Relaxed structures: R-3 ScCl3(0001) on P63/mmc MoSe2(0001)

1 cell of ScCl3(0001) on 4 of MoSe2(0001), with [2-1-10] along [11-20]; the film is strained by +4.3% and +4.3% in the plane and −1.4% along its normal. The learned potential PET-MAD placed the film on the substrate, for up to three pairs of terminations. DFT then relaxed up to 6 Å on each side of the interface, with the rest of the substrate held and the rest of the film rigid, and the same atoms of each slab alone.

The interface (24 Cl, 16 Mo, 8 Sc and 32 Se atoms), relaxed in r2SCAN+rVV10:
80
Lattice="6.6199 0 0 -3.31 5.733 0 0 0 60.48" pbc="T T F"
Se 1.66 0.955 6.898
Se 4.97 0.955 6.898
Se 0.005 3.822 6.898
Se 3.315 3.822 6.898
Mo 0.003 1.91 8.552
Mo 3.313 1.91 8.552
Mo -1.652 4.777 8.552
Mo 1.658 4.777 8.552
Se 1.657 0.954 10.201
Se 4.967 0.954 10.201
Se 0.002 3.821 10.201
Se 3.312 3.821 10.201
Se 0 1.911 13.486
Se 3.31 1.911 13.486
Se -1.655 4.777 13.486
Se 1.655 4.777 13.486
Mo 1.655 0.956 15.145
Mo 4.965 0.956 15.145
Mo 0 3.822 15.145
Mo 3.31 3.822 15.145
Se 0 1.911 16.805
Se 3.31 1.911 16.805
Se -1.655 4.777 16.805
Se 1.655 4.777 16.805
Se 1.655 0.956 20.049
Se 4.965 0.956 20.049
Se 0 3.822 20.049
Se 3.31 3.822 20.049
Mo 0 1.911 21.708
Mo 3.31 1.911 21.708
Mo -1.655 4.777 21.708
Mo 1.655 4.777 21.708
Se 1.655 0.956 23.368
Se 4.965 0.956 23.368
Se 0 3.822 23.368
Se 3.31 3.822 23.368
Se -0.042 1.868 26.64
Se 3.27 1.866 26.641
Se -1.693 4.736 26.642
Se 1.618 4.731 26.64
Mo 1.613 0.914 28.299
Mo 4.924 0.908 28.297
Mo -0.039 3.779 28.298
Mo 3.274 3.777 28.299
Se -0.047 1.867 29.951
Se 3.269 1.865 29.956
Se -1.692 4.739 29.956
Se 1.621 4.728 29.952
Cl 1.081 1.825 33.362
Cl 4.384 3.276 33.353
Cl 0.67 5.426 33.359
Sc -0.163 3.51 34.749
Sc 3.148 1.6 34.759
Cl 5.239 1.807 36.142
Cl 1.92 3.307 36.141
Cl -1.03 5.416 36.14
Cl 1.023 1.351 39.159
Cl 3.983 3.492 39.159
Cl 1.052 5.592 39.159
Sc 3.123 1.567 40.538
Sc 3.123 5.39 40.562
Cl 5.198 1.369 41.939
Cl 2.26 3.463 41.94
Cl -1.396 5.602 41.938
Cl 0.673 1.581 44.944
Cl 4.362 3.681 44.944
Cl 1.023 5.173 44.944
Sc -0.187 3.479 46.348
Sc 3.123 5.389 46.323
Cl 5.57 1.552 47.726
Cl 1.914 3.691 47.724
Cl -1.422 5.191 47.725
Cl 1.043 1.774 50.773
Cl 4.349 3.26 50.771
Cl 0.668 5.39 50.771
Sc 3.122 1.565 52.159
Sc -0.187 3.475 52.16
Cl 5.202 1.793 53.556
Cl 1.888 3.251 53.558
Cl -1.029 5.385 53.557

The strained slab of R-3 ScCl3(0001) alone (24 Cl and 8 Sc atoms), relaxed in r2SCAN+rVV10:
32
Lattice="6.6199 0 0 -3.31 5.733 0 0 0 33.6" pbc="T T F"
Cl 1.04 1.781 6.688
Cl 4.348 3.24 6.688
Cl 0.647 5.378 6.69
Sc 3.114 1.554 8.086
Sc -0.196 3.466 8.088
Cl 5.199 1.771 9.475
Cl 1.881 3.249 9.476
Cl -1.054 5.372 9.472
Cl 1.009 1.331 12.512
Cl 3.969 3.472 12.512
Cl 1.038 5.572 12.512
Sc 3.109 1.547 13.892
Sc 3.109 5.37 13.916
Cl 5.184 1.349 15.293
Cl 2.245 3.443 15.294
Cl -1.411 5.582 15.292
Cl 0.659 1.561 18.298
Cl 4.348 3.661 18.298
Cl 1.009 5.153 18.298
Sc -0.201 3.459 19.702
Sc 3.109 5.369 19.677
Cl 5.555 1.532 21.079
Cl 1.899 3.671 21.077
Cl -1.436 5.171 21.078
Cl 1.029 1.754 24.127
Cl 4.334 3.239 24.125
Cl 0.654 5.37 24.125
Sc 3.108 1.545 25.512
Sc -0.201 3.455 25.514
Cl 5.187 1.772 26.91
Cl 1.874 3.231 26.912
Cl -1.043 5.365 26.91
